Relaxed structures: In0.5Ga0.5As0.9375P0.0625/In0.375Al0.625As0.875P0.125 on InP(001)

Each layer is strained to the substrate's lattice, and an alloy is one quasirandom cell.

Bulk In0.375Al0.625As0.875P0.125, strained in its (001) plane (10 Al, 14 As, 6 In and 2 P atoms), relaxed in r2SCAN+rVV10:
32
Lattice="8.3226 0 0 0 8.3226 0 0 0 11.3872" pbc="T T T"
In 0.007 4.203 0.75
Al 4.154 4.195 0.751
In 0.006 8.275 0.75
In 4.157 8.277 0.752
As 2.189 4.175 2.226
As 6.134 4.174 2.227
As 2.08 8.317 2.339
As 6.243 8.317 2.341
Al 2.11 2.115 3.62
Al 6.209 2.115 3.641
Al 2.11 6.215 3.608
Al 6.208 6.213 3.627
As 0.01 6.131 4.893
As 0.012 2.191 4.951
As 4.146 6.243 5.003
As 4.144 2.082 5.059
Al 0.051 4.196 6.388
Al 4.113 4.196 6.39
In 0.041 8.29 6.388
Al 4.113 8.289 6.401
P 2.085 4.265 7.696
As 6.242 4.264 7.684
P 2.191 8.221 7.802
As 6.131 8.224 7.798
In 2.121 2.111 9.124
Al 2.116 6.212 9.123
In 6.206 2.117 9.192
Al 6.213 6.208 9.197
As 0.018 6.239 10.471
As 0.02 2.076 10.649
As 4.148 6.126 10.587
As 4.144 2.182 10.767

A superlattice of the two layers (15 Al, 45 As, 10 Ga, 23 In and 3 P atoms), relaxed in r2SCAN:
96
Lattice="8.3226 0 0 0 8.3226 0 0 0 34.5492" pbc="T T T"
In 0.021 4.165 0.736
Ga 4.146 4.174 0.688
In 0.027 8.312 0.689
In 4.146 8.32 0.732
As 6.124 4.155 2.118
As 6.259 0.015 2.233
As 2.204 4.237 2.197
As 2.076 8.236 2.313
In 2.126 2.111 3.737
In 6.193 2.123 3.743
Ga 2.125 6.201 3.684
In 6.209 6.209 3.715
As 0.116 6.133 5.095
As 0 2.194 5.232
As 4.052 6.242 5.214
As 4.157 2.074 5.373
Ga 0.041 4.205 6.601
Ga 4.127 4.209 6.631
In 0.036 8.287 6.6
Ga 4.12 8.269 6.648
As 6.256 4.277 7.91
As 2.072 4.176 8.02
As 6.148 8.208 8.016
As 2.171 8.317 8.125
Ga 2.111 2.118 9.407
In 6.21 2.115 9.401
Ga 2.06 6.213 9.429
Ga 6.261 6.207 9.418
P 0 6.244 10.671
As 0.109 2.068 10.791
As 4.157 6.136 10.771
As 4.049 2.193 10.895
In 0.036 4.239 12.232
Ga 4.114 4.214 12.288
In 0.048 8.232 12.266
In 4.122 8.282 12.273
As 6.151 4.178 13.639
As 2.16 4.285 13.779
As 6.241 8.315 13.76
As 2.094 8.193 13.9
In 6.21 2.124 15.241
In 2.105 2.113 15.258
Ga 2.122 6.2 15.321
In 6.206 6.206 15.274
As 0.087 6.212 16.696
As 8.312 2.099 16.757
As 4.08 6.144 16.814
As 4.164 2.173 16.855
In 0.007 4.171 18.311
Al 4.148 4.162 18.269
In 0.009 8.305 18.263
In 4.152 8.312 18.295
As 6.121 4.165 19.746
As 2.197 4.148 19.755
As 2.071 0.014 19.862
As 6.249 0.002 19.855
Al 2.111 6.215 21.097
Al 6.205 6.215 21.123
Al 2.11 2.111 21.152
Al 6.207 2.114 21.154
As 0.01 6.127 22.372
As 0.006 2.191 22.454
As 4.143 6.245 22.488
As 4.148 2.08 22.565
Al 0.05 4.2 23.868
Al 4.112 4.2 23.869
In 0.037 8.285 23.865
Al 4.112 8.286 23.882
P 2.082 4.266 25.16
As 6.243 4.268 25.151
P 2.189 8.221 25.267
As 6.13 8.223 25.267
In 2.118 2.111 26.58
In 6.208 2.119 26.646
Al 2.114 6.214 26.572
Al 6.213 6.209 26.652
As 0.019 6.248 27.909
As 4.145 6.117 28.021
As 0.02 2.066 28.099
As 4.142 2.19 28.21
In 4.154 8.269 29.545
In 0.01 4.209 29.551
Al 4.152 4.201 29.578
In 0.009 8.266 29.59
As 2.174 4.189 31.033
As 6.15 4.182 31.022
As 6.219 8.312 31.141
As 2.105 8.306 31.151
Al 2.11 2.119 32.392
Al 6.21 2.119 32.41
Al 2.112 6.212 32.431
Al 6.211 6.212 32.423
As 0.013 2.103 33.683
As 0 6.216 33.685
As 4.144 2.172 33.795
As 4.162 6.16 33.797
